Relaxed structures from a DFT study of the etch step (*O)3SiCl + HF(g) → (*O)2SiClF + *OH (HF breaking the Si-O back bond) on α-cristobalite SiO2(101) with 4.9 single silanols per nm²

They can include metastable forms, forms that only their symmetry keeps from distorting, and reference structures, such as a clean host or a free molecule. Many lattices were held, and may come from another functional. Learned potentials proposed many of the starting structures, and made any amorphous part.

A slab (1 Cl, 1 F, 16 H, 63 O and 32 Si atoms), relaxed in r2SCAN+rVV10 with the first 40 atoms held:
113
Lattice="12.8567 0 0 -2.0524 12.6918 0 0 0 22.5" pbc="T T F"
H 7.08 2.814 6
H 3.353 5.987 6
H -0.375 9.16 6
H 8.755 12.333 6
H 1.73 0.184 6.474
H 10.859 3.357 6.474
H 7.132 6.53 6.474
H 3.405 9.703 6.474
O 5.86 1.102 7.332
O 2.133 4.275 7.332
O 11.262 7.448 7.332
O 7.535 10.621 7.332
Si 6.589 2.542 7.355
Si 2.862 5.715 7.355
Si -0.866 8.888 7.355
Si 8.264 12.061 7.355
Si 2.254 0.295 7.843
O 9.267 0.518 7.774
Si 11.383 3.467 7.843
O 5.539 3.691 7.774
Si 7.656 6.64 7.843
O 1.812 6.864 7.774
Si 3.929 9.813 7.843
O 10.941 10.037 7.774
O 0 2.816 7.898
O 9.129 5.989 7.898
O 5.402 9.162 7.898
O 1.675 12.335 7.898
Si 5.232 0.017 8.345
O 2.383 1.84 8.29
Si 1.505 3.19 8.345
O 11.512 5.013 8.29
Si 10.634 6.363 8.345
O 7.785 8.186 8.29
Si 6.907 9.536 8.345
O 4.058 11.358 8.29
O 7.806 2.577 8.414
O 4.078 5.75 8.414
O 0.351 8.923 8.414
O 9.481 12.096 8.414
Si 10.777 11.238 8.848
Si 9.107 1.719 8.852
O 10.408 2.677 8.863
Si 5.379 4.892 8.852
O 6.681 5.846 8.864
Si 1.65 8.065 8.852
O 2.954 9.022 8.87
O -0.771 12.189 8.868
O 5.241 0.63 9.844
O 1.532 3.838 9.82
O 10.664 7.019 9.818
O 6.922 10.164 9.828
O 5.193 4.302 10.345
O 10.556 10.657 10.337
O 8.937 1.146 10.354
O 1.447 7.496 10.351
O 0.081 2.164 11.228
O 9.142 5.413 11.218
O 5.592 8.361 11.249
Si 4.593 0.443 11.304
Si 0.851 3.588 11.255
Si 9.975 6.802 11.255
Si 6.231 9.855 11.253
O 1.833 11.681 11.39
O 5.04 10.933 11.497
O 3.496 1.603 11.574
O -0.175 4.792 11.578
O 8.984 8.03 11.583
Si 9.442 1.421 11.865
Si 5.685 4.459 11.881
Si 1.944 7.665 11.883
H 4.259 10.562 11.924
Si 11.061 10.863 11.859
O -0.324 10.21 12.029
O 10.884 0.758 12.148
O 7.167 3.847 12.09
O 3.417 7.043 12.073
O 9.611 3.001 12.162
O -1.64 12.428 12.23
Si 8.694 4.321 12.333
O 5.787 5.999 12.331
O 2.058 9.23 12.304
O 5.726 0.616 12.441
Si 12.441 1.116 12.369
O 2.007 3.618 12.389
O 11.137 6.782 12.385
Si 4.967 7.385 12.389
O 7.397 9.998 12.369
Si 1.196 10.598 12.41
Si 3.315 2.731 12.731
Si -0.403 5.907 12.733
Si 8.719 9.141 12.737
O 4.634 3.656 12.81
O 0.884 6.888 12.831
O 10.007 10.123 12.84
O 8.374 0.745 12.867
Si 6.928 0.482 13.486
O -0.163 1.787 13.833
O 8.891 4.974 13.813
O 5.062 8.084 13.844
O 1.337 11.269 13.884
O -0.756 5.181 14.147
O 8.377 8.411 14.15
H 0.745 1.733 14.165
O 2.948 2.056 14.167
H 9.79 4.926 14.17
H 5.94 8.291 14.189
F 4.838 11.752 14.166
H -0.358 4.318 14.317
H 8.723 7.523 14.296
H 3.596 1.473 14.574
H 1.253 10.701 14.654
Cl 6.582 1.809 14.987

A slab (1 Cl, 1 F, 16 H, 63 O and 32 Si atoms), relaxed in r2SCAN+rVV10 with the first 40 atoms held:
113
Lattice="12.8567 0 0 -2.0524 12.6918 0 0 0 22.5" pbc="T T F"
H 7.08 2.814 6
H 3.353 5.987 6
H -0.375 9.16 6
H 8.755 12.333 6
H 1.73 0.184 6.474
H 10.859 3.357 6.474
H 7.132 6.53 6.474
H 3.405 9.703 6.474
O 5.86 1.102 7.332
O 2.133 4.275 7.332
O 11.262 7.448 7.332
O 7.535 10.621 7.332
Si 6.589 2.542 7.355
Si 2.862 5.715 7.355
Si -0.866 8.888 7.355
Si 8.264 12.061 7.355
Si 2.254 0.294 7.843
O 9.266 0.518 7.774
Si 11.383 3.467 7.843
O 5.539 3.691 7.774
Si 7.656 6.64 7.843
O 1.812 6.864 7.774
Si 3.929 9.813 7.843
O 10.942 10.037 7.774
O 0 2.816 7.898
O 9.129 5.989 7.898
O 5.402 9.162 7.898
O 1.675 12.335 7.898
Si 5.232 0.017 8.345
O 2.383 1.84 8.29
Si 1.505 3.19 8.345
O 11.512 5.013 8.29
Si 10.634 6.363 8.345
O 7.785 8.186 8.29
Si 6.907 9.536 8.345
O 4.058 11.358 8.29
O 7.806 2.577 8.414
O 4.078 5.75 8.414
O 0.351 8.923 8.414
O 9.48 12.096 8.414
Si 10.778 11.238 8.849
Si 9.107 1.718 8.853
O 10.408 2.676 8.864
Si 5.38 4.893 8.853
O 6.681 5.847 8.865
Si 1.65 8.066 8.852
O 2.955 9.02 8.87
O -0.771 12.189 8.869
O 5.242 0.632 9.843
O 1.533 3.837 9.821
O 10.666 7.02 9.817
O 6.919 10.173 9.826
O 5.197 4.308 10.349
O 1.442 7.496 10.35
O 10.559 10.656 10.339
O 8.934 1.144 10.354
O 0.084 2.159 11.23
O 9.15 5.411 11.22
O 5.621 8.342 11.236
Si 4.592 0.435 11.301
Si 0.855 3.583 11.257
Si 9.981 6.801 11.256
Si 6.24 9.845 11.25
O 1.823 11.679 11.38
O 5.039 10.91 11.5
O 3.499 1.597 11.578
O -0.172 4.786 11.583
O 8.989 8.025 11.589
Si 9.444 1.419 11.864
Si 5.689 4.458 11.886
Si 1.947 7.664 11.879
Si 11.064 10.86 11.862
O -0.322 10.208 12.038
O 10.884 0.753 12.144
O 7.173 3.849 12.095
O 3.425 7.045 12.053
H 4.343 10.579 12.08
O 9.616 2.999 12.159
O -1.639 12.425 12.233
Si 8.701 4.319 12.335
O 2.058 9.225 12.308
O 5.729 0.6 12.436
Si 12.44 1.112 12.37
O 2.011 3.612 12.391
O 5.785 5.994 12.351
O 11.146 6.782 12.384
Si 4.972 7.385 12.377
O 7.403 9.992 12.37
Si 1.201 10.595 12.408
Si 3.319 2.725 12.734
Si -0.396 5.905 12.734
Si 8.724 9.136 12.742
O 4.641 3.647 12.811
O 0.896 6.879 12.83
O 10.01 10.12 12.842
O 8.375 0.75 12.871
Si 6.929 0.478 13.483
O -0.171 1.782 13.835
O 8.902 4.968 13.816
O 5.052 8.111 13.823
O 1.359 11.266 13.882
H 0.735 1.721 14.174
O 2.956 2.054 14.172
H 9.806 4.933 14.162
O -0.756 5.186 14.151
H 5.928 8.313 14.176
O 8.379 8.412 14.157
F 4.848 11.74 14.153
H -0.35 4.33 14.334
H 8.716 7.521 14.302
H 3.607 1.474 14.58
H 1.335 10.687 14.648
Cl 6.569 1.79 14.993
